Relaxed structures: amorphous Si80La20 oxynitride with 20% N

A learned potential made each cell by melting and quenching, and DFT then relaxed it at 0 K.

A cell of the glass, with its volume free (La7N13O51Si30), relaxed in r2SCAN+rVV10:
101
Lattice="11.0699 0 0 0 11.0699 0 0 0 11.0699" pbc="T T T"
La 2.084 0.497 0.024
O 8.398 1.379 0.11
O 6.987 4.646 0.124
O 10.756 1.315 0.292
Si 0.283 4.263 0.276
Si 0.492 8.303 0.258
Si 2.665 6.184 0.482
O 3.678 9.774 0.53
Si 7.602 0.176 0.801
O 10.288 5.341 0.845
O 3.368 2.535 0.883
O 7.539 7.388 0.917
O 1.448 7.167 1.014
O 8.544 9.956 1.024
O 0.623 9.763 1.059
O 0.452 3.339 1.618
Si 8.661 8.446 1.628
La 5.55 3.854 1.692
N 10.237 7.858 1.675
Si 0.017 1.793 1.821
O 5.736 8.9 1.768
O 6.879 0.822 2.114
O 3.112 5.685 2.119
Si 4.269 9.453 2.054
Si 10.382 6.241 2.187
Si 6.565 7.581 2.297
O 1.293 0.987 2.372
O 9.762 1.762 2.765
N 5.543 6.362 2.804
O 4.471 10.9 2.843
N 3.348 8.419 2.992
N 7.867 8.292 3.139
Si 3.999 6.891 3.171
La 0.786 9.195 3.193
N 0.623 5.862 3.338
Si 5.941 0.454 3.408
Si 2.163 5.187 3.449
O 9.32 5.798 3.421
O 2.342 3.693 3.906
N 5.358 1.888 4.122
Si 9.364 2.407 4.183
O 7.842 2.921 4.215
La 2.759 1.534 4.342
O 6.835 10.496 4.307
O 3.127 6.163 4.432
Si 10.495 5.292 4.475
Si 8.06 9.323 4.47
N 9.673 9.867 4.481
O 10.329 3.657 4.597
O 1.01 11.011 4.7
Si 6.497 2.605 5.151
O 9.808 1.417 5.392
Si 10.56 10.976 5.354
O 7.621 8.47 5.801
O 6.089 4.013 5.852
O 10.878 5.603 6
O 7.077 1.523 6.218
N 1.645 2.033 6.905
La 2.304 6.523 6.884
N 11.028 10.833 6.981
O 2.932 10.724 7.057
O 4.097 3.247 7.161
O 5.535 10.557 7.166
Si 6.945 0.337 7.297
La 10.674 3.475 7.292
Si 5.292 4.426 7.259
O 4.487 5.847 7.313
Si 7.974 8.629 7.385
Si 1.476 0.418 7.475
N 8.287 10.381 7.509
O 1.693 4.463 7.733
O 9.368 7.841 7.744
Si 2.622 3.102 7.809
O 0.899 7.922 7.808
Si 4.19 10.481 8.075
Si 9.815 10.853 8.174
O 6.84 8.097 8.367
N 6.289 4.425 8.591
O 6.803 1.192 8.656
Si 10.648 8.227 8.679
O 9.837 1.291 8.814
O 3.997 9.101 8.928
O 1.458 0.396 9.057
O 10.262 9.739 9.243
O 4.355 0.534 9.294
O 2.854 2.822 9.414
O 8.494 3.196 9.579
La 5.957 6.565 9.752
Si 5.814 0.995 9.89
Si 6.971 3.653 9.883
O 10.785 3.386 10.089
O 10.694 7.513 10.148
O 1.708 8.901 10.209
Si 9.593 2.083 10.257
Si 3.282 8.673 10.356
O 5.925 2.465 10.574
Si 3.127 3.644 10.796
N 3.772 7.149 10.754
O 6.338 10.898 10.879
O 4.338 4.699 10.972
N 1.841 4.805 10.961

A cell of the glass, with its volume free (La8N12O50Si28), relaxed in r2SCAN+rVV10:
98
Lattice="10.9822 0 0 0 10.9822 0 0 0 10.9822" pbc="T T T"
O 9.95 3.947 0.156
O 9.458 6.365 0.333
Si 10.682 2.515 0.397
O 1.299 2.764 0.441
O 8.791 0.29 0.539
Si 8.709 4.9 0.497
Si 5.464 10.8 0.496
O 0.755 0.034 0.76
Si 6.871 8.174 0.802
N 5.221 5.364 1.059
O 8.474 8.595 1.154
Si 3.846 4.344 1.334
O 6.08 9.507 1.324
O 0.112 8.306 1.447
Si 9.675 7.508 1.503
La 2.753 0.941 1.621
O 5.4 0.981 1.634
Si 0.526 9.864 1.835
O 2.589 5.156 1.864
N 10.139 2.026 1.973
Si 9.223 0.578 2.069
O 8.272 4.588 2.065
O 6.762 7.27 2.226
O 4.268 3.202 2.477
Si 5.435 6.338 2.489
O 1.894 9.767 2.666
O 10.103 10.302 2.689
La 2.04 7.18 2.932
O 7.936 0.621 3.045
La 6.492 2.551 2.95
N 9.538 6.842 3.02
O 4.282 7.293 2.994
O 1.573 2.502 3.291
Si 9.14 5.274 3.341
Si 10.975 2.643 3.357
O 10.386 4.188 3.655
O 5.896 5.321 3.73
La 7.88 9.055 3.695
O 10.446 1.829 4.697
La 3.332 3.541 4.745
O 8.211 5.02 4.691
O 2.343 5.493 4.779
Si 6.728 5.764 5.124
N 1.243 7.762 5.13
O 5.623 2.426 5.268
N 7.128 7.408 5.328
O 9.573 8.459 5.531
O 0.412 10.407 5.551
Si 10.411 0.665 5.825
Si 0.21 8.794 5.858
O 4.918 9.783 5.887
O 8.154 2.617 5.954
Si 1.793 6.422 6.017
O 8.935 10.961 5.985
O 2.208 2.246 6.261
La 9.95 3.99 6.339
Si 6.73 2.185 6.438
N 5.778 5.302 6.41
Si 8.385 7.734 6.465
O 0.63 5.562 6.809
O 2.998 6.748 7.046
N 6.605 0.614 7.089
La 4.96 7.718 7.097
Si 5.092 10.777 7.122
O 10.634 1.478 7.246
O 8.937 6.525 7.332
O 7.74 9.036 7.305
Si 8.018 10.646 7.315
O 4.031 3.484 7.501
O 0.306 8.596 7.491
Si 3.005 2.156 7.645
Si 5.307 4.447 7.733
N 3.844 0.696 7.916
O 6.549 3.274 7.992
O 9.139 3.879 8.442
O 5.13 9.715 8.448
N 8.845 0.119 8.747
Si 10.431 0.787 8.738
O 2.674 9.279 8.748
Si 1.06 9.174 8.841
O 0.628 10.728 8.921
O 2.134 2.434 8.986
La 10.79 6.246 8.988
O 5.194 5.319 9.11
Si 7.784 3.544 9.198
Si 3.78 10.415 9.17
O 1.461 4.895 9.767
O 0.574 8.134 9.925
O 10.411 1.803 9.966
O 7.73 2.211 10.1
Si 7.999 0.615 10.153
Si 2.123 3.534 10.183
O 6.551 10.953 10.269
N 7.429 4.743 10.376
N 6.411 7.387 10.44
Si 6.01 5.783 10.501
N 3.926 10.727 10.797
O 3.597 3.524 10.906

A cell of the glass, with its volume free (La7N13O51Si30), relaxed in r2SCAN+rVV10:
101
Lattice="11.0591 0 0 0 11.0591 0 0 0 11.0591" pbc="T T T"
Si 9.784 7.645 0.009
N 4.003 0.779 0.348
O 1.603 2.373 0.338
N 2.713 7.143 0.311
N 0.093 8.533 0.266
Si 2.225 0.851 0.353
Si 4.086 8.08 0.407
O 1.012 5.032 0.525
Si 4.72 4.223 0.858
Si 0.939 3.547 1.276
O 9.492 6.626 1.258
O 1.554 11.056 1.496
O 10.429 3.197 1.607
N 4.904 5.622 1.733
La 7.166 6.678 1.702
O 4.651 9 1.667
Si 6.104 9.823 1.66
Si 4.759 1.232 1.81
O 9.039 0.269 2.013
N 6.27 0.461 1.975
N 4.638 2.929 2.058
La 0.639 7.222 2.176
O 7.194 8.887 2.274
O 1.77 3.82 2.618
Si 7.772 0.797 2.804
O 3.907 0.524 2.999
Si 4.129 6.114 3.143
La 10.955 10.987 3.062
Si 9.826 3.172 3.159
O 2.637 6.688 3.236
N 8.192 2.428 3.259
O 7.223 4.84 3.421
O 10.076 8.705 3.5
Si 4.344 3.276 3.727
O 5.313 7.128 3.713
N 9.932 4.788 3.841
O 10.874 2.267 4.014
Si 7.182 3.384 4.209
O 4 4.78 4.159
O 7.49 11.055 4.202
Si 3.52 0.735 4.533
O 5.719 2.787 4.531
Si 8.482 5.366 4.483
O 3.231 2.393 4.573
N 7.933 7.008 4.601
O 2.108 0.004 4.741
La 1.249 4.258 4.733
Si 9.259 8.152 4.768
Si 6.232 7.375 5.022
O 6.158 8.956 5.402
Si 7.214 10.188 5.516
O 4.591 0.335 5.617
N 7.856 4.12 5.626
O 10.299 7.219 5.581
O 1.471 8.711 5.556
O 8.641 9.331 5.745
O 10.891 10.827 5.684
Si 1.314 10.272 5.919
O 5.599 6.347 6.103
Si 0.576 7.614 6.438
N 1.423 6.203 6.55
O 7.242 0.155 6.761
Si 8.333 3.872 7.198
La 5.255 1.633 7.301
O 9.565 2.749 7.325
O 3.617 4.837 7.328
O 1.831 10.646 7.436
O 1.111 3.817 7.451
Si 4.709 6.085 7.462
La 9.513 10.893 7.525
Si 2.038 5.225 7.697
O 0.074 8.525 7.703
O 8.998 5.233 7.792
O 3.064 1.897 8.028
Si 10.94 3.068 8.204
N 4.124 7.468 8.236
O 7.133 3.404 8.291
Si 1.926 0.896 8.42
O 0.38 1.539 8.437
N 5.948 5.76 8.695
O 6.679 8.541 8.83
O 5.141 0.129 8.912
Si 5.531 7.404 9.149
O 1.87 5.712 9.242
Si 9.456 5.26 9.371
O 8.45 10.511 9.446
O 10.461 3.956 9.477
Si 6.681 4.511 9.522
La 1.572 8.54 9.51
O 10.066 6.678 9.727
O 1.944 0.192 9.9
Si 7.486 9.384 9.954
O 8.088 5 10.232
Si 4.712 10.709 10.328
O 3.794 9.344 10.386
O 5.907 3.843 10.798
Si 2.362 5.592 10.808
O 5.463 7.424 10.813
O 3.445 4.393 10.9
O 8.257 8.275 10.856
O 6.227 10.032 10.967

A cell of the glass, with its volume free (La7N13O51Si30), relaxed in r2SCAN+rVV10:
101
Lattice="11.1653 0 0 0 11.1653 0 0 0 11.1653" pbc="T T T"
O 6.979 1.134 0.153
Si 10.562 8.625 0.174
Si 7.794 4.885 0.257
O 6.661 9.675 0.258
O 2.809 2.682 0.525
Si 1.37 3.519 0.635
La 9.448 2.205 0.659
O 1.857 5.057 1.019
O 6.475 5.362 1.081
O 4.121 8.446 1.056
Si 6.934 11.013 1.116
O 9.042 4.573 1.236
La 3.561 10.614 1.385
N 0.383 2.695 1.639
O 8.418 10.847 1.798
N 10.588 8.966 1.911
La 5.07 3.462 2.196
O 1.605 7.328 2.228
La 5.808 7.467 2.187
O 5.813 11.1 2.25
O 1.84 9.99 2.522
Si 1.874 5.735 2.622
Si 9.767 10.305 2.596
O 10.543 0.561 2.73
O 7.275 2.463 2.803
Si 0.944 8.709 2.808
O 3.496 5.402 2.912
O 8.134 7.677 2.875
Si 11.156 2.085 3.115
O 3.679 1.874 3.179
La 9.658 5.752 3.186
O 0.61 5.03 3.276
O 9.805 2.886 3.61
Si 8.193 3.12 4.04
O 7.974 4.69 4.134
O 1.152 1.922 4.188
N 9.31 9.833 4.202
La 7.149 0.37 4.319
Si 8.157 8.456 4.297
N 4.87 7.167 4.378
Si 2.724 1.742 4.476
O 2.214 6.433 4.549
N 0.649 8.628 4.548
O 4.813 4.318 4.626
Si 3.869 5.853 4.648
N 6.688 9.159 4.622
O 3.003 0.262 5.124
O 7.894 2.199 5.311
Si 10.681 9.739 5.294
O 8.719 7.33 5.383
Si 5.46 8.325 5.419
Si 1.266 7.315 5.54
O 3.034 2.771 5.686
O 11.135 0.065 5.771
O 4.329 9.423 5.948
O 5.555 0.694 6.043
Si 4.186 3.832 6.094
O 11.061 6.558 6.104
Si 4.093 10.974 6.212
N 3.653 5.392 6.423
Si 9.767 7.413 6.647
O 10.187 8.98 6.644
O 2.192 7.576 6.848
O 6.006 7.769 6.86
O 5.122 3.063 7.176
O 9.184 0.63 7.333
Si 10.827 0.606 7.297
Si 5.411 1.507 7.529
Si 2.978 6.339 7.66
N 3.983 0.445 7.8
O 0.354 2.026 7.811
O 9.241 7.044 8.115
O 0.331 10.626 8.218
Si 5.509 7.987 8.371
O 4.183 7.09 8.585
Si 8.298 0.718 8.702
N 6.729 1.545 8.652
O 2.12 5.779 8.868
O 2.745 2.659 9.057
N 5.186 9.562 9.083
O 7.9 10.362 9.138
Si 1.141 2.337 9.217
Si 3.824 10.61 9.207
N 6.897 7.839 9.373
Si 8.462 7.221 9.544
Si 0.978 10.574 9.702
O 9.261 1.392 9.772
Si 6.731 9.478 9.803
N 2.463 9.776 9.78
O 1.12 0.984 10.131
Si 6.522 2.333 10.211
O 8.327 5.78 10.203
O 0.609 3.461 10.3
O 4.048 0.653 10.386
Si 3.687 2.311 10.351
N 5.114 3.068 10.627
O 7.661 3.434 10.63
La 2.552 7.19 10.671
O 9.118 8.231 10.665
O 10.994 10.062 10.724
O 0.402 7.476 10.951

A cell of the glass, with its volume free (La8N12O50Si28), relaxed in r2SCAN+rVV10:
98
Lattice="11.1092 0 0 0 11.1092 0 0 0 11.1092" pbc="T T T"
N 0.278 11.105 0.104
O 0.288 4.261 0.42
O 5.153 9.329 0.405
O 9.792 6.411 0.535
Si 8.817 7.696 0.559
O 2.776 8.204 0.887
O 5.377 0.797 1.048
Si 8.561 1.818 1.033
O 0.278 8.608 0.953
O 7.847 3.246 1.331
Si 10.886 5.492 1.322
Si 4.243 8.695 1.528
O 10.064 1.795 1.58
O 1.155 6.292 1.569
Si 0.004 0.536 1.823
Si 1.426 7.866 1.797
O 8.376 8.588 1.808
O 4.892 7.253 1.869
O 7.756 0.656 1.955
O 6.01 4.876 2.243
Si 6.174 0.812 2.515
N 1.428 0.976 2.521
Si 6.979 3.667 2.648
O 10.16 5.059 2.668
O 3.767 9.662 2.744
O 10.416 10.582 2.855
Si 5.446 6.225 2.959
O 3.358 3.133 3.082
N 6.029 2.363 3.194
O 1.387 8.227 3.33
Si 2.383 1.858 3.473
O 6.828 6.878 3.533
N 6.063 10.638 3.579
O 8.059 3.962 3.815
La 8.349 9.838 3.815
N 3.766 0.948 4.137
Si 4.569 2.513 4.051
Si 9.459 4.732 4.076
O 4.36 5.929 4.074
Si 4.442 10.434 4.077
La 1.349 10.094 4.462
O 1.711 2.361 4.911
O 10.52 3.864 4.883
O 9.009 6.072 4.867
Si 7.522 6.767 4.977
N 3.72 9.597 5.347
O 4.584 3.229 5.504
O 7.817 8.284 5.463
Si 0.572 3.17 5.767
O 6.534 6.125 6.096
O 8.959 10.985 6.147
La 4.13 5.501 6.189
O 10.955 1.808 6.355
N 1.409 4.187 6.812
N 0.815 9.465 6.78
Si 9.542 1.279 6.893
Si 3.867 9.055 6.894
O 8.413 2.375 7.078
O 5.351 0.915 7.26
La 3.481 2.12 7.262
O 3.518 7.512 7.318
O 0.341 6.73 7.535
O 5.392 9.35 7.478
Si 11.055 8.306 7.735
Si 8.941 10.243 7.737
La 7.233 7.733 7.766
N 9.435 8.653 7.791
Si 0.44 5.102 7.884
O 3.126 9.96 8.08
Si 5.891 10.804 8.127
Si 1.506 10.087 8.187
O 9.845 0.416 8.289
O 10.148 4.422 8.258
O 4.289 4.134 8.383
N 7.444 10.297 8.508
O 1.456 0.527 8.744
La 8.316 3.439 9.008
O 7.565 5.678 8.961
O 1.273 5.214 9.324
N 0.756 8.961 9.307
O 5.298 6.947 9.509
La 3.013 7.037 9.725
O 5.298 11.101 9.671
Si 4.435 4.005 10.034
Si 6.506 6.069 10.125
O 4.573 2.372 10.177
O 1.488 2.534 10.209
Si 1.476 0.912 10.352
O 8.26 1.429 10.626
Si 1.615 4.136 10.561
O 5.906 4.604 10.56
O 9.419 8.925 10.642
Si 11.027 9.461 10.739
Si 4.498 0.882 10.789
O 2.954 0.454 10.919
N 3.167 4.708 10.862
O 7.388 7.169 11.014
La 7.199 10.202 10.998

A cell of the glass, with its volume free (La7N13O51Si30), relaxed in r2SCAN+rVV10:
101
Lattice="11.2344 0 0 0 11.2344 0 0 0 11.2344" pbc="T T T"
Si 0.149 0.811 0.138
La 3.542 3.035 0.106
O 9.81 3.809 0.101
O 7.954 5.709 0.136
O 0.789 2.325 0.191
O 1.103 4.734 0.434
N 6.458 10.699 0.357
Si 5.217 0.635 0.639
O 4.928 8.306 0.573
O 4.83 4.888 0.875
Si 8.865 4.743 1.101
O 5.404 2.083 1.315
Si 5.605 9.569 1.319
O 9.674 8.584 1.53
O 0.395 0.129 1.566
N 10.133 5.841 1.56
Si 0.594 5.555 1.752
O 4.642 10.819 1.919
O 2.622 9.192 1.956
N 0.814 7.235 2.068
Si 10.326 7.348 2.321
N 8.144 3.938 2.372
O 6.758 9.105 2.37
O 2.993 2.758 2.545
O 9.158 1.336 2.88
La 5.648 4.071 2.869
O 1.087 4.683 2.991
Si 1.719 8.369 3.004
La 9.92 10.543 3.033
La 2.496 0.139 3.137
Si 8.633 2.744 3.446
Si 1.95 3.444 3.55
O 7.237 6.701 3.484
Si 6.549 8.218 3.678
O 0.763 9.526 3.666
O 9.907 7.266 3.896
O 0.862 2.277 3.957
O 4.57 5.744 4.015
O 2.536 7.545 4.132
O 5.011 8.328 4.062
O 7.208 2.447 4.304
Si 4.021 7.111 4.606
Si 8.451 7.06 4.562
O 9.708 3.162 4.666
N 7.767 8.632 4.813
O 2.64 4.007 4.898
Si 11.042 2.421 5.221
O 2.843 0.779 5.303
O 7.551 0.057 5.414
O 10.736 0.855 5.581
Si 6.861 1.535 5.62
O 5.276 1.399 5.656
O 8.463 6.021 5.771
Si 8.075 9.854 5.934
O 9.704 9.906 6.021
O 4.099 7.336 6.214
Si 3.84 1.282 6.46
N 0.583 3.2 6.51
Si 2.256 3.793 6.454
Si 10.661 11.006 6.793
O 7.436 2.243 6.931
N 3.474 2.836 7.149
O 4.807 5.112 7.293
Si 8.761 5.704 7.326
O 7.467 9.428 7.344
O 0.808 10.317 7.372
N 1.805 5.126 7.485
O 10.281 5.298 7.551
Si 4.651 6.717 7.585
O 4.013 0.361 7.758
Si 0.302 4.341 7.76
O 6.174 7.208 7.945
O 7.774 4.641 7.957
O 8.701 7.14 8.135
Si 4.477 3.781 8.205
Si 7.297 3.096 8.338
Si 7.403 8.165 8.337
N 10.188 0.217 8.368
Si 2.476 5.815 8.931
N 5.781 3.189 9.028
N 3.76 6.929 8.989
Si 0.353 10.474 8.972
O 8.577 2.476 9.168
O 5.428 10.043 9.201
Si 4.048 10.953 9.246
O 0.236 3.73 9.274
O 2.818 9.9 9.318
O 7.715 0.1 9.381
Si 9.07 0.949 9.433
O 3.364 4.389 9.394
O 11.233 9.083 9.737
O 1.311 6.466 9.838
N 7.556 8.61 9.945
Si 6.819 10.168 10.036
O 0.989 0.186 10.137
La 9.733 7.54 10.488
N 4.101 0.768 10.608
La 5.777 6.321 10.703
La 2.472 8.393 10.812
O 9.816 0.856 10.908
Si 0.096 3.687 10.873
